Relaxed point defects in LiCuIn2S4 (I-4)

Each is one defect in a periodic cell, named by the atoms that it adds and removes. Nearby atoms may have rearranged, and its site needn't be the most stable one. Unless it was free, the lattice is the bulk crystal's, which may come from another functional.

One In vacancy (Cu8In15Li8S32, net moment 3 μB), relaxed in r2SCAN+rVV10:
63
Lattice="-11.1216 0 0 0 -11.1216 0 16.6824 16.6824 11.1801" pbc="T T T"
In -8.292 -8.361 0.001
In -2.8 -8.39 -0.001
Li 0 -5.561 0
In -2.83 -2.761 0.001
In -8.322 -2.731 -0.001
Li -5.561 0 0
Li 0 0 0.01
S -6.834 -6.977 1.449
S -1.287 -7.02 1.433
S -4.287 -4.145 1.449
S 1.287 -4.101 1.433
S -1.299 -1.448 1.42
S 1.299 1.448 1.42
S -6.873 -1.385 1.464
S -4.248 1.385 1.464
In -2.783 -5.574 2.818
In 2.783 -5.547 2.818
Cu -5.572 -2.76 2.78
Cu 0.107 -2.687 2.811
Cu -0.107 2.687 2.811
Cu -5.549 2.76 2.78
In -2.675 0.045 2.901
In 2.675 -0.045 2.901
S -1.333 -4.071 4.137
S -4.204 -1.489 4.143
S 4.204 1.489 4.143
S 1.333 4.071 4.137
S 4.208 -4.037 4.17
S 1.228 -1.446 4.24
S -1.228 1.446 4.24
S -4.208 4.037 4.17
Li -2.718 -2.715 5.585
Li 2.715 -2.718 5.595
In 5.561 0 5.575
Li -2.715 2.718 5.595
Li 2.718 2.715 5.585
In 0 5.561 5.605
In 5.561 5.561 5.59
S 1.446 1.228 6.94
S 9.676 9.894 6.94
S 7.051 1.333 7.043
S 4.037 4.208 7.01
S 9.632 4.204 7.037
S 1.489 6.918 7.037
S 7.084 6.914 7.01
S 4.071 9.788 7.043
In 11.166 2.675 8.28
In 11.077 8.446 8.28
In 5.547 2.783 8.362
Cu 2.76 5.549 8.4
Cu 8.362 5.572 8.4
In 5.574 8.339 8.362
Cu 8.435 11.014 8.369
Cu 2.687 11.229 8.369
S 12.507 4.248 9.716
S 6.977 4.287 9.731
S 4.145 6.834 9.731
S 9.736 6.873 9.716
S 7.02 9.835 9.747
S 4.101 12.408 9.747
S 12.57 9.822 9.76
S 9.674 12.421 9.76
Li 11.122 11.122 11.17
